Relaxed structures from a DFT study of these cases:
- butanethiol adsorbed on β-Si3N4(0001) with 6.0 Si-H and 6.0 NH per nm²
- the reaction BuSH → SBu* + H* (by S-H scission, opening one of the surface's Si-N bonds; BuSH = butanethiol) on β-Si3N4(0001) with 6.0 Si-H and 6.0 NH per nm²
- the reaction Si-H* + BuSH → Si-SBu* + H2 (BuSH = butanethiol) on β-Si3N4(0001) with 6.0 Si-H and 6.0 NH per nm²

They can include metastable forms and reference structures, such as a clean host or a free molecule. Learned potentials proposed many of the starting structures, and made any amorphous part.

A slab (C4H46N60SSi45), relaxed in r2SCAN+rVV10 with the first 60 atoms held:
156
Lattice="13.1581 0 0 -6.5791 11.3953 0 0 0 30" pbc="T T F"
H 10.907 0.976 6
H 6.859 1.361 6
H 1.971 1.461 6
H 4.328 4.775 6
H 0.28 5.159 6
H 8.55 5.26 6
H -2.251 8.573 6
H 6.859 8.958 6
H 1.971 9.058 6
H 4.546 1.866 6.36
H -0.657 2.727 6.36
H 9.268 3.005 6.359
H -2.033 5.664 6.36
H 5.922 6.525 6.36
H 2.69 6.803 6.359
H 4.546 9.463 6.36
H -0.657 10.323 6.36
H -3.89 10.602 6.359
N 8.772 0 7.197
Si 10.487 0.212 7.197
Si 7.731 1.378 7.197
Si 1.52 2.207 7.197
N -0.203 2.392 7.197
N 4.609 2.426 7.197
N 8.752 2.779 7.197
N 2.193 3.798 7.197
Si 3.908 4.011 7.197
Si 1.152 5.177 7.197
Si 8.099 6.006 7.197
N -1.97 6.225 7.197
N 6.376 6.19 7.197
N 2.173 6.577 7.197
N -4.386 7.597 7.197
Si -2.672 7.809 7.197
Si 7.731 8.975 7.197
Si 1.52 9.804 7.197
N -0.203 9.989 7.197
N 4.609 10.023 7.197
N -4.406 10.375 7.197
N 4.386 0 8.649
N 10.985 1.02 8.649
N 1.97 1.372 8.649
N 6.782 1.406 8.649
Si 5.059 1.591 8.649
Si -1.152 2.42 8.649
Si 9.251 3.586 8.649
N -2.193 3.798 8.649
N 4.406 4.818 8.649
N 0.203 5.205 8.649
N 8.549 5.171 8.649
Si -1.52 5.39 8.649
Si 5.427 6.218 8.649
Si 2.672 7.384 8.649
N 4.386 7.597 8.649
N -2.173 8.617 8.649
N 1.97 8.969 8.649
N 6.782 9.003 8.649
Si 5.059 9.188 8.649
Si -1.152 10.017 8.649
Si -3.908 11.183 8.649
N 8.772 -0.001 10.112
Si 10.488 0.201 10.094
Si 7.74 1.386 10.093
Si 1.509 2.211 10.094
N -0.219 2.394 10.103
N 4.616 2.414 10.101
N 8.761 2.792 10.103
N 2.193 3.799 10.114
Si 3.91 3.999 10.094
Si 1.161 5.185 10.095
Si 8.088 6.011 10.094
N -1.963 6.212 10.104
N 6.36 6.191 10.104
N 2.183 6.589 10.105
N -4.386 7.598 10.112
Si -2.669 7.799 10.095
Si 7.739 8.984 10.095
Si 1.507 9.808 10.095
N -0.219 9.99 10.102
N 4.615 10.009 10.105
N -4.399 10.389 10.103
N 10.962 1.022 11.533
N 1.978 1.389 11.533
N 6.793 1.392 11.532
N 4.388 4.814 11.536
N 0.214 5.185 11.536
N 8.558 5.19 11.534
N -2.191 8.618 11.534
N 1.974 8.985 11.537
N 6.793 8.986 11.536
Si 5.077 1.59 11.564
Si -1.164 2.407 11.566
Si 9.241 3.603 11.567
Si -1.502 5.391 11.569
Si 5.418 6.201 11.57
Si 2.663 7.4 11.57
Si 5.078 9.187 11.569
Si -1.162 10.005 11.567
Si -3.914 11.198 11.569
N 4.386 0.001 11.672
N -2.194 3.801 11.682
N 4.386 7.596 11.686
Si 10.475 0.254 13.006
Si 7.701 1.351 13.006
Si 1.554 2.194 13.005
N -0.149 2.369 12.95
N 4.599 2.478 12.953
N 8.698 2.745 12.952
Si 3.899 4.04 13.005
Si 1.123 5.144 13.009
Si 8.142 5.999 13.006
N 6.435 6.162 12.957
N -1.975 6.291 12.953
N 2.122 6.537 12.954
Si -2.68 7.855 13.011
Si 7.706 8.952 13.01
Si 1.554 9.798 13.009
N -0.15 9.978 12.956
N 4.605 10.089 12.952
N -4.453 10.341 12.955
N 8.772 0.002 13.159
N 2.193 3.793 13.171
N -4.385 7.6 13.161
H 4.502 1.877 13.767
H -0.606 2.689 13.794
H 9.208 2.977 13.795
H -2.025 5.735 13.797
H 5.989 6.536 13.785
H 2.635 6.767 13.795
H 4.556 9.535 13.797
H -0.598 10.385 13.769
H -3.931 10.567 13.794
H 10.946 1.04 14.169
H 1.984 1.386 14.167
H 6.787 1.362 14.167
H 4.371 4.836 14.162
H 0.207 5.16 14.173
H 8.593 5.196 14.167
H -2.208 8.639 14.173
H 2.002 8.995 14.171
H 6.785 8.96 14.17
H 5.546 2.885 15.477
S 4.083 0.317 15.849
H 6.477 5.157 15.805
H 3.13 2.453 15.989
C 5.197 2.82 16.511
H -1.412 11.331 16.546
C 3.928 1.987 16.574
H 4.129 4.682 16.553
C 6.217 5.099 16.865
H 5.994 2.319 17.072
C 4.985 4.227 17.062
H 6.059 6.114 17.234
H 7.081 4.685 17.389
H 3.566 1.889 17.599
H 4.724 4.175 18.124

A slab (C4H46N60SSi45), relaxed in r2SCAN+rVV10 with the first 60 atoms held:
156
Lattice="13.1581 0 0 -6.5791 11.3953 0 0 0 30" pbc="T T F"
H 10.907 0.976 6
H 6.859 1.361 6
H 1.971 1.461 6
H 4.328 4.775 6
H 0.28 5.159 6
H 8.55 5.26 6
H -2.251 8.573 6
H 6.859 8.958 6
H 1.971 9.058 6
H 4.546 1.866 6.36
H -0.657 2.727 6.36
H 9.268 3.005 6.359
H -2.033 5.664 6.36
H 5.922 6.525 6.36
H 2.69 6.803 6.359
H 4.546 9.463 6.36
H -0.657 10.323 6.36
H -3.89 10.602 6.359
N 8.772 0 7.197
Si 10.487 0.212 7.197
Si 7.731 1.378 7.197
Si 1.52 2.207 7.197
N -0.203 2.392 7.197
N 4.609 2.426 7.197
N 8.752 2.779 7.197
N 2.193 3.798 7.197
Si 3.908 4.011 7.197
Si 1.152 5.177 7.197
Si 8.099 6.006 7.197
N -1.97 6.225 7.197
N 6.376 6.19 7.197
N 2.173 6.577 7.197
N -4.386 7.597 7.197
Si -2.672 7.809 7.197
Si 7.731 8.975 7.197
Si 1.52 9.804 7.197
N -0.203 9.989 7.197
N 4.609 10.023 7.197
N -4.406 10.375 7.197
N 4.386 0 8.649
N 10.985 1.02 8.649
N 1.97 1.372 8.649
N 6.782 1.406 8.649
Si 5.059 1.591 8.649
Si -1.152 2.42 8.649
Si 9.251 3.586 8.649
N -2.193 3.798 8.649
N 4.406 4.818 8.649
N 0.203 5.205 8.649
N 8.549 5.171 8.649
Si -1.52 5.39 8.649
Si 5.427 6.218 8.649
Si 2.672 7.384 8.649
N 4.386 7.597 8.649
N -2.173 8.617 8.649
N 1.97 8.969 8.649
N 6.782 9.003 8.649
Si 5.059 9.188 8.649
Si -1.152 10.017 8.649
Si -3.908 11.183 8.649
N 8.772 0 10.114
Si 10.488 0.201 10.095
Si 7.74 1.386 10.094
Si 1.509 2.21 10.095
N -0.219 2.393 10.104
N 4.617 2.414 10.102
N 8.762 2.791 10.103
N 2.193 3.798 10.113
Si 3.91 3.999 10.095
Si 1.161 5.184 10.094
Si 8.088 6.011 10.094
N -1.964 6.211 10.104
N 6.36 6.191 10.105
N 2.183 6.59 10.105
N -4.387 7.598 10.112
Si -2.67 7.798 10.094
Si 7.739 8.984 10.095
Si 1.507 9.808 10.094
N -0.219 9.99 10.101
N 4.614 10.009 10.105
N -4.398 10.388 10.103
N 10.962 1.021 11.535
N 1.979 1.388 11.535
N 6.793 1.393 11.533
N 4.387 4.815 11.537
N 0.215 5.188 11.534
N 8.561 5.189 11.533
N -2.19 8.616 11.531
N 1.971 8.985 11.536
N 6.793 8.99 11.537
Si 5.076 1.589 11.565
Si -1.161 2.405 11.569
Si 9.245 3.604 11.566
Si -1.5 5.39 11.568
Si 5.417 6.202 11.57
Si 2.661 7.401 11.571
Si 5.077 9.188 11.57
Si -1.162 10.003 11.565
Si -3.914 11.197 11.569
N 4.387 0.001 11.67
N -2.191 3.799 11.682
N 4.384 7.597 11.685
Si 10.473 0.254 13.009
Si 7.702 1.358 13.006
Si 1.561 2.192 13.01
N -0.145 2.363 12.954
N 4.601 2.48 12.954
N 8.705 2.745 12.951
Si 3.899 4.042 13.01
Si 1.124 5.142 13.007
Si 8.14 5.996 13.006
N 6.434 6.161 12.954
N -1.972 6.29 12.953
N 2.121 6.539 12.957
Si -2.682 7.851 13.006
Si 7.707 8.95 13.01
Si 1.549 9.8 13.006
N -0.154 9.981 12.955
N 4.599 10.088 12.953
N -4.444 10.336 12.956
N 8.768 0.004 13.169
N 2.195 3.795 13.163
N -4.386 7.597 13.157
H 4.517 1.891 13.775
H -0.6 2.687 13.797
H 9.211 2.981 13.794
H -2.026 5.733 13.796
H 5.981 6.493 13.795
H 2.664 6.742 13.786
H 4.552 9.532 13.797
H -0.611 10.419 13.751
H -3.888 10.534 13.78
H 10.946 1.039 14.172
H 2.007 1.391 14.173
H 6.786 1.385 14.168
H 4.369 4.831 14.173
H 0.204 5.154 14.168
H 8.587 5.195 14.168
H -2.216 8.636 14.166
H 2.002 8.99 14.16
H 6.787 8.961 14.17
H -0.327 8.867 15.473
H 1.263 7 15.822
S -2.016 11.22 15.907
H 0.402 11.214 15.914
H 4.673 1.144 16.137
C -0.218 9.227 16.501
H 1.928 9.32 16.52
C -0.363 10.74 16.535
C 1.34 7.279 16.876
C 1.134 8.778 17.046
H -1.024 8.765 17.08
H 2.318 6.961 17.243
H 0.58 6.713 17.418
H -0.264 11.115 17.555
H 1.216 9.054 18.102

A slab (C4H46N60SSi45), relaxed in r2SCAN+rVV10 with the first 60 atoms held:
156
Lattice="13.1581 0 0 -6.5791 11.3953 0 0 0 30" pbc="T T F"
H 10.907 0.976 6
H 6.859 1.361 6
H 1.971 1.461 6
H 4.328 4.775 6
H 0.28 5.159 6
H 8.55 5.26 6
H -2.251 8.573 6
H 6.859 8.958 6
H 1.971 9.058 6
H 4.546 1.866 6.36
H -0.657 2.727 6.36
H 9.268 3.005 6.359
H -2.033 5.664 6.36
H 5.922 6.525 6.36
H 2.69 6.803 6.359
H 4.546 9.463 6.36
H -0.657 10.323 6.36
H -3.89 10.602 6.359
N 8.772 0 7.197
Si 10.487 0.212 7.197
Si 7.731 1.378 7.197
Si 1.52 2.207 7.197
N -0.203 2.392 7.197
N 4.609 2.426 7.197
N 8.752 2.779 7.197
N 2.193 3.798 7.197
Si 3.908 4.011 7.197
Si 1.152 5.177 7.197
Si 8.099 6.006 7.197
N -1.97 6.225 7.197
N 6.376 6.19 7.197
N 2.173 6.577 7.197
N -4.386 7.597 7.197
Si -2.672 7.809 7.197
Si 7.731 8.975 7.197
Si 1.52 9.804 7.197
N -0.203 9.989 7.197
N 4.609 10.023 7.197
N -4.406 10.375 7.197
N 4.386 0 8.649
N 10.985 1.02 8.649
N 1.97 1.372 8.649
N 6.782 1.406 8.649
Si 5.059 1.591 8.649
Si -1.152 2.42 8.649
Si 9.251 3.586 8.649
N -2.193 3.798 8.649
N 4.406 4.818 8.649
N 0.203 5.205 8.649
N 8.549 5.171 8.649
Si -1.52 5.39 8.649
Si 5.427 6.218 8.649
Si 2.672 7.384 8.649
N 4.386 7.597 8.649
N -2.173 8.617 8.649
N 1.97 8.969 8.649
N 6.782 9.003 8.649
Si 5.059 9.188 8.649
Si -1.152 10.017 8.649
Si -3.908 11.183 8.649
N 8.772 0.001 10.114
Si 10.488 0.201 10.094
Si 7.74 1.388 10.094
Si 1.508 2.211 10.095
N -0.218 2.392 10.102
N 4.617 2.412 10.104
N 8.76 2.792 10.1
N 2.192 3.798 10.112
Si 3.909 3.999 10.094
Si 1.159 5.184 10.095
Si 8.088 6.01 10.094
N -1.963 6.212 10.103
N 6.36 6.191 10.104
N 2.181 6.59 10.104
N -4.386 7.597 10.111
Si -2.668 7.798 10.095
Si 7.74 8.982 10.094
Si 1.509 9.808 10.095
N -0.219 9.991 10.105
N 4.615 10.009 10.103
N -4.398 10.389 10.105
N 10.967 1.017 11.533
N 1.976 1.39 11.537
N 6.796 1.397 11.536
N 4.384 4.817 11.534
N 0.212 5.189 11.535
N 8.556 5.186 11.531
N -2.19 8.614 11.537
N 1.982 8.988 11.535
N 6.792 8.984 11.533
Si 5.079 1.592 11.57
Si -1.162 2.406 11.566
Si 9.244 3.602 11.565
Si -1.505 5.388 11.568
Si 5.418 6.201 11.569
Si 2.662 7.4 11.569
Si 5.077 9.184 11.566
Si -1.161 10.002 11.57
Si -3.917 11.2 11.57
N 4.386 0.002 11.686
N -2.193 3.798 11.67
N 4.385 7.594 11.682
Si 10.482 0.248 13.006
Si 7.712 1.355 13.006
Si 1.551 2.199 13.01
N -0.153 2.372 12.955
N 4.602 2.491 12.957
N 8.722 2.739 12.955
Si 3.891 4.052 13.007
Si 1.117 5.149 13.01
Si 8.14 5.995 13.005
N 6.433 6.159 12.954
N -1.985 6.278 12.956
N 2.118 6.54 12.953
Si -2.681 7.842 13.01
Si 7.702 8.944 13.006
Si 1.562 9.795 13.009
N -0.143 9.966 12.953
N 4.604 10.081 12.951
N -4.461 10.34 12.954
N 8.777 0.001 13.169
N 2.188 3.799 13.163
N -4.386 7.597 13.156
H 4.501 1.917 13.784
H -0.619 2.742 13.776
H 9.328 2.918 13.752
H -2.092 5.697 13.781
H 5.98 6.488 13.796
H 2.627 6.772 13.796
H 4.552 9.524 13.794
H -0.599 10.29 13.796
H -3.943 10.562 13.794
H 10.962 1.028 14.169
H 2 1.398 14.172
H 6.785 1.367 14.16
H 4.36 4.845 14.167
H 0.201 5.162 14.173
H 8.589 5.199 14.165
H -2.212 8.634 14.17
H 2.006 8.993 14.172
H 6.785 8.958 14.169
H 7.793 3.447 15.441
H 5.375 3.033 15.778
H 9.437 1.639 15.915
S 10.681 3.712 15.917
H -1.406 2.934 16.148
H 7.026 1.297 16.529
C 9.413 2.541 16.532
C 8.039 3.189 16.476
C 5.566 2.849 16.838
C 6.959 2.267 17.033
H 8.05 4.13 17.037
H 4.792 2.179 17.215
H 5.462 3.805 17.357
H 9.67 2.269 17.556
H 7.147 2.08 18.095

A slab (C4H46N60SSi45), relaxed in r2SCAN+rVV10 with the first 60 atoms held:
156
Lattice="13.1581 0 0 -6.5791 11.3953 0 0 0 30" pbc="T T F"
H 10.907 0.976 6
H 6.859 1.361 6
H 1.971 1.461 6
H 4.328 4.775 6
H 0.28 5.159 6
H 8.55 5.26 6
H -2.251 8.573 6
H 6.859 8.958 6
H 1.971 9.058 6
H 4.546 1.866 6.36
H -0.657 2.727 6.36
H 9.268 3.005 6.359
H -2.033 5.664 6.36
H 5.922 6.525 6.36
H 2.69 6.803 6.359
H 4.546 9.463 6.36
H -0.657 10.323 6.36
H -3.89 10.602 6.359
N 8.772 0 7.197
Si 10.487 0.212 7.197
Si 7.731 1.378 7.197
Si 1.52 2.207 7.197
N -0.203 2.392 7.197
N 4.609 2.426 7.197
N 8.752 2.779 7.197
N 2.193 3.798 7.197
Si 3.908 4.011 7.197
Si 1.152 5.177 7.197
Si 8.099 6.006 7.197
N -1.97 6.225 7.197
N 6.376 6.19 7.197
N 2.173 6.577 7.197
N -4.386 7.597 7.197
Si -2.672 7.809 7.197
Si 7.731 8.975 7.197
Si 1.52 9.804 7.197
N -0.203 9.989 7.197
N 4.609 10.023 7.197
N -4.406 10.375 7.197
N 4.386 0 8.649
N 10.985 1.02 8.649
N 1.97 1.372 8.649
N 6.782 1.406 8.649
Si 5.059 1.591 8.649
Si -1.152 2.42 8.649
Si 9.251 3.586 8.649
N -2.193 3.798 8.649
N 4.406 4.818 8.649
N 0.203 5.205 8.649
N 8.549 5.171 8.649
Si -1.52 5.39 8.649
Si 5.427 6.218 8.649
Si 2.672 7.384 8.649
N 4.386 7.597 8.649
N -2.173 8.617 8.649
N 1.97 8.969 8.649
N 6.782 9.003 8.649
Si 5.059 9.188 8.649
Si -1.152 10.017 8.649
Si -3.908 11.183 8.649
N 8.772 0 10.114
Si 10.488 0.201 10.094
Si 7.74 1.387 10.092
Si 1.509 2.211 10.094
N -0.219 2.393 10.104
N 4.616 2.414 10.1
N 8.762 2.791 10.103
N 2.193 3.799 10.114
Si 3.91 3.999 10.095
Si 1.16 5.184 10.094
Si 8.088 6.011 10.094
N -1.963 6.211 10.104
N 6.36 6.19 10.105
N 2.182 6.589 10.105
N -4.386 7.597 10.112
Si -2.669 7.799 10.095
Si 7.739 8.983 10.095
Si 1.507 9.808 10.095
N -0.219 9.99 10.102
N 4.614 10.008 10.105
N -4.399 10.388 10.103
N 10.963 1.021 11.534
N 1.979 1.389 11.534
N 6.793 1.395 11.53
N 4.388 4.814 11.538
N 0.214 5.185 11.535
N 8.56 5.189 11.533
N -2.19 8.617 11.534
N 1.973 8.985 11.538
N 6.792 8.984 11.535
Si 5.076 1.59 11.564
Si -1.162 2.405 11.567
Si 9.243 3.603 11.566
Si -1.502 5.39 11.569
Si 5.418 6.201 11.57
Si 2.662 7.4 11.57
Si 5.078 9.186 11.569
Si -1.162 10.005 11.567
Si -3.915 11.197 11.568
N 4.386 0.001 11.671
N -2.193 3.799 11.683
N 4.385 7.595 11.685
Si 10.475 0.252 13.007
Si 7.702 1.352 13.003
Si 1.557 2.194 13.007
N -0.148 2.365 12.953
N 4.596 2.477 12.953
N 8.703 2.744 12.953
Si 3.897 4.04 13.008
Si 1.123 5.145 13.008
Si 8.142 5.997 13.007
N 6.435 6.159 12.955
N -1.975 6.29 12.953
N 2.12 6.538 12.954
Si -2.681 7.853 13.01
Si 7.705 8.949 13.008
Si 1.552 9.798 13.01
N -0.151 9.982 12.956
N 4.604 10.087 12.953
N -4.455 10.339 12.952
N 8.772 0.002 13.163
N 2.192 3.795 13.167
N -4.385 7.598 13.158
H 4.487 1.873 13.762
H -0.603 2.693 13.794
H 9.246 2.946 13.782
H -2.029 5.733 13.796
H 5.983 6.498 13.795
H 2.634 6.767 13.795
H 4.553 9.531 13.796
H -0.595 10.414 13.76
H -3.937 10.565 13.794
H 10.946 1.04 14.17
H 1.997 1.393 14.172
H 6.778 1.364 14.154
H 4.368 4.829 14.171
H 0.205 5.159 14.171
H 8.59 5.196 14.169
H -2.209 8.638 14.173
H 2.001 8.996 14.171
H 6.785 8.959 14.169
H 5.437 2.806 15.522
S 4.164 0.062 15.774
H 7.868 3.214 15.76
H 3.234 2.095 16.439
H -1.383 10.849 16.38
H 6.889 1.015 16.477
C 5.352 2.515 16.573
C 4.152 1.6 16.763
C 7.826 2.916 16.811
C 6.682 1.935 17.033
H 8.789 2.482 17.083
H 5.15 3.438 17.132
H 7.688 3.825 17.401
H 4.021 1.323 17.811
H 6.619 1.658 18.092

A slab (C4H46N60SSi45), relaxed in r2SCAN+rVV10 with the first 60 atoms held:
156
Lattice="13.1581 0 0 -6.5791 11.3953 0 0 0 30" pbc="T T F"
H 10.907 0.976 6
H 6.859 1.361 6
H 1.971 1.461 6
H 4.328 4.775 6
H 0.28 5.159 6
H 8.55 5.26 6
H -2.251 8.573 6
H 6.859 8.958 6
H 1.971 9.058 6
H 4.546 1.866 6.36
H -0.657 2.727 6.36
H 9.268 3.005 6.359
H -2.033 5.664 6.36
H 5.922 6.525 6.36
H 2.69 6.803 6.359
H 4.546 9.463 6.36
H -0.657 10.323 6.36
H -3.89 10.602 6.359
N 8.772 0 7.197
Si 10.487 0.212 7.197
Si 7.731 1.378 7.197
Si 1.52 2.207 7.197
N -0.203 2.392 7.197
N 4.609 2.426 7.197
N 8.752 2.779 7.197
N 2.193 3.798 7.197
Si 3.908 4.011 7.197
Si 1.152 5.177 7.197
Si 8.099 6.006 7.197
N -1.97 6.225 7.197
N 6.376 6.19 7.197
N 2.173 6.577 7.197
N -4.386 7.597 7.197
Si -2.672 7.809 7.197
Si 7.731 8.975 7.197
Si 1.52 9.804 7.197
N -0.203 9.989 7.197
N 4.609 10.023 7.197
N -4.406 10.375 7.197
N 4.386 0 8.649
N 10.985 1.02 8.649
N 1.97 1.372 8.649
N 6.782 1.406 8.649
Si 5.059 1.591 8.649
Si -1.152 2.42 8.649
Si 9.251 3.586 8.649
N -2.193 3.798 8.649
N 4.406 4.818 8.649
N 0.203 5.205 8.649
N 8.549 5.171 8.649
Si -1.52 5.39 8.649
Si 5.427 6.218 8.649
Si 2.672 7.384 8.649
N 4.386 7.597 8.649
N -2.173 8.617 8.649
N 1.97 8.969 8.649
N 6.782 9.003 8.649
Si 5.059 9.188 8.649
Si -1.152 10.017 8.649
Si -3.908 11.183 8.649
N 8.772 -0.001 10.11
Si 10.488 0.201 10.094
Si 7.74 1.385 10.093
Si 1.508 2.211 10.093
N -0.219 2.393 10.104
N 4.616 2.413 10.104
N 8.76 2.791 10.103
N 2.192 3.799 10.113
Si 3.909 4 10.093
Si 1.16 5.185 10.094
Si 8.088 6.01 10.094
N -1.963 6.212 10.104
N 6.36 6.191 10.104
N 2.182 6.59 10.105
N -4.386 7.597 10.111
Si -2.67 7.799 10.095
Si 7.739 8.983 10.094
Si 1.509 9.807 10.095
N -0.219 9.99 10.104
N 4.616 10.01 10.104
N -4.398 10.388 10.104
N 10.963 1.021 11.533
N 1.983 1.391 11.532
N 6.793 1.386 11.531
N 4.382 4.821 11.53
N 0.212 5.183 11.532
N 8.559 5.189 11.534
N -2.195 8.619 11.534
N 1.981 8.986 11.535
N 6.792 8.984 11.534
Si 5.078 1.59 11.567
Si -1.164 2.406 11.567
Si 9.24 3.602 11.568
Si -1.504 5.389 11.569
Si 5.418 6.205 11.568
Si 2.664 7.399 11.571
Si 5.077 9.187 11.569
Si -1.16 10.002 11.57
Si -3.915 11.198 11.569
N 4.386 0.001 11.684
N 10.963 3.799 11.681
N 4.387 7.597 11.682
Si 10.476 0.252 13.008
Si 7.703 1.345 13.003
Si 1.556 2.192 13.004
N -0.147 2.366 12.95
N 4.61 2.494 12.951
N 8.697 2.741 12.952
Si 3.898 4.053 13.003
Si 1.12 5.149 13.004
Si 8.139 5.996 13.008
N 6.433 6.161 12.954
N -1.974 6.291 12.953
N 2.122 6.537 12.954
Si -2.683 7.851 13.009
Si 7.701 8.945 13.008
Si 1.56 9.792 13.01
N -0.145 9.963 12.954
N 4.606 10.088 12.954
N -4.459 10.339 12.953
N 2.193 3.796 13.169
N -4.386 7.597 13.158
N 2.194 11.393 13.158
H 4.587 1.946 13.801
H -0.605 2.672 13.799
H 9.207 2.971 13.795
H -2.021 5.737 13.798
H 5.979 6.497 13.794
H 2.612 6.772 13.809
H 4.552 9.531 13.797
H -0.601 10.286 13.798
H -3.951 10.569 13.798
H 10.946 1.041 14.169
H 1.993 1.383 14.161
H 6.784 1.357 14.16
H 4.368 4.843 14.161
H 0.206 5.16 14.169
H 8.586 5.194 14.17
H -2.213 8.639 14.171
H 2.006 8.991 14.171
H 6.785 8.959 14.17
H 4.457 0.211 15.12
H 3.32 2.422 15.624
H 2.155 4.508 15.618
H 5.794 2.122 16.06
C 4.814 0.207 16.157
H -0.841 11.021 16.188
H 4.765 4.346 16.402
C 3.747 2.456 16.632
C 5.027 1.628 16.667
H -2.514 11.075 16.752
S 2.47 4.929 16.858
C 3.973 3.909 17.013
H 2.99 2.016 17.289
H 5.419 1.597 17.689
H 4.274 4.001 18.059

A slab (C4H46N60SSi45), relaxed in r2SCAN+rVV10 with the first 60 atoms held:
156
Lattice="13.1581 0 0 -6.5791 11.3953 0 0 0 30" pbc="T T F"
H 10.907 0.976 6
H 6.859 1.361 6
H 1.971 1.461 6
H 4.328 4.775 6
H 0.28 5.159 6
H 8.55 5.26 6
H -2.251 8.573 6
H 6.859 8.958 6
H 1.971 9.058 6
H 4.546 1.866 6.36
H -0.657 2.727 6.36
H 9.268 3.005 6.359
H -2.033 5.664 6.36
H 5.922 6.525 6.36
H 2.69 6.803 6.359
H 4.546 9.463 6.36
H -0.657 10.323 6.36
H -3.89 10.602 6.359
N 8.772 0 7.197
Si 10.487 0.212 7.197
Si 7.731 1.378 7.197
Si 1.52 2.207 7.197
N -0.203 2.392 7.197
N 4.609 2.426 7.197
N 8.752 2.779 7.197
N 2.193 3.798 7.197
Si 3.908 4.011 7.197
Si 1.152 5.177 7.197
Si 8.099 6.006 7.197
N -1.97 6.225 7.197
N 6.376 6.19 7.197
N 2.173 6.577 7.197
N -4.386 7.597 7.197
Si -2.672 7.809 7.197
Si 7.731 8.975 7.197
Si 1.52 9.804 7.197
N -0.203 9.989 7.197
N 4.609 10.023 7.197
N -4.406 10.375 7.197
N 4.386 0 8.649
N 10.985 1.02 8.649
N 1.97 1.372 8.649
N 6.782 1.406 8.649
Si 5.059 1.591 8.649
Si -1.152 2.42 8.649
Si 9.251 3.586 8.649
N -2.193 3.798 8.649
N 4.406 4.818 8.649
N 0.203 5.205 8.649
N 8.549 5.171 8.649
Si -1.52 5.39 8.649
Si 5.427 6.218 8.649
Si 2.672 7.384 8.649
N 4.386 7.597 8.649
N -2.173 8.617 8.649
N 1.97 8.969 8.649
N 6.782 9.003 8.649
Si 5.059 9.188 8.649
Si -1.152 10.017 8.649
Si -3.908 11.183 8.649
N 8.772 -0.001 10.113
Si 10.488 0.201 10.094
Si 7.74 1.386 10.093
Si 1.509 2.211 10.094
N -0.219 2.394 10.103
N 4.617 2.413 10.102
N 8.761 2.791 10.103
N 2.193 3.799 10.114
Si 3.91 3.998 10.094
Si 1.161 5.184 10.094
Si 8.088 6.011 10.094
N -1.963 6.211 10.104
N 6.36 6.191 10.104
N 2.183 6.589 10.105
N -4.386 7.598 10.112
Si -2.669 7.799 10.095
Si 7.74 8.984 10.095
Si 1.508 9.807 10.095
N -0.218 9.99 10.101
N 4.615 10.008 10.105
N -4.398 10.388 10.103
N 10.962 1.022 11.533
N 1.978 1.389 11.532
N 6.793 1.394 11.533
N 4.39 4.812 11.536
N 0.214 5.185 11.535
N 8.559 5.19 11.534
N -2.19 8.617 11.534
N 1.973 8.984 11.538
N 6.794 8.987 11.537
Si 5.077 1.59 11.566
Si -1.164 2.407 11.566
Si 9.242 3.604 11.567
Si -1.502 5.39 11.569
Si 5.418 6.201 11.57
Si 2.662 7.4 11.571
Si 5.079 9.186 11.569
Si -1.162 10.005 11.566
Si -3.914 11.198 11.568
N 4.386 0.001 11.67
N -2.194 3.801 11.681
N 4.386 7.596 11.685
N -0.15 2.368 12.95
Si 10.475 0.253 13.007
Si 7.703 1.353 13.004
Si 1.553 2.191 13.005
N 4.599 2.475 12.958
N 8.701 2.745 12.952
Si 3.899 4.039 13.006
Si 1.124 5.143 13.008
Si 8.142 6 13.007
N 6.435 6.163 12.955
N -1.973 6.291 12.953
N 2.122 6.536 12.955
Si -2.679 7.854 13.01
Si 7.708 8.953 13.01
Si 1.552 9.798 13.009
N -0.151 9.98 12.954
N 4.603 10.088 12.952
N -4.449 10.342 12.955
N 8.772 0.002 13.161
N 2.194 3.792 13.166
N -4.384 7.6 13.159
H 4.469 1.868 13.762
H -0.607 2.685 13.795
H 9.215 2.974 13.793
H -2.023 5.736 13.797
H 5.983 6.509 13.792
H 2.634 6.767 13.797
H 4.554 9.533 13.797
H -0.601 10.408 13.757
H -3.922 10.572 13.791
H 10.946 1.039 14.169
H 1.987 1.386 14.166
H 6.789 1.366 14.167
H 4.368 4.837 14.162
H 0.209 5.158 14.173
H 8.588 5.198 14.17
H -2.207 8.638 14.174
H 2 8.996 14.171
H 6.788 8.964 14.171
H 3.233 2.778 15.62
S 4.354 0.131 15.909
H 5.66 2.163 15.916
H 2.502 5.117 16.024
H -1.066 10.876 16.108
H 4.891 4.466 16.47
C 4.88 1.757 16.565
C 3.686 2.696 16.614
C 2.9 5.056 17.041
C 4.075 4.089 17.095
H 2.912 2.277 17.265
H 3.19 6.06 17.353
H 5.295 1.607 17.562
H 2.087 4.725 17.691
H 4.468 4.03 18.116
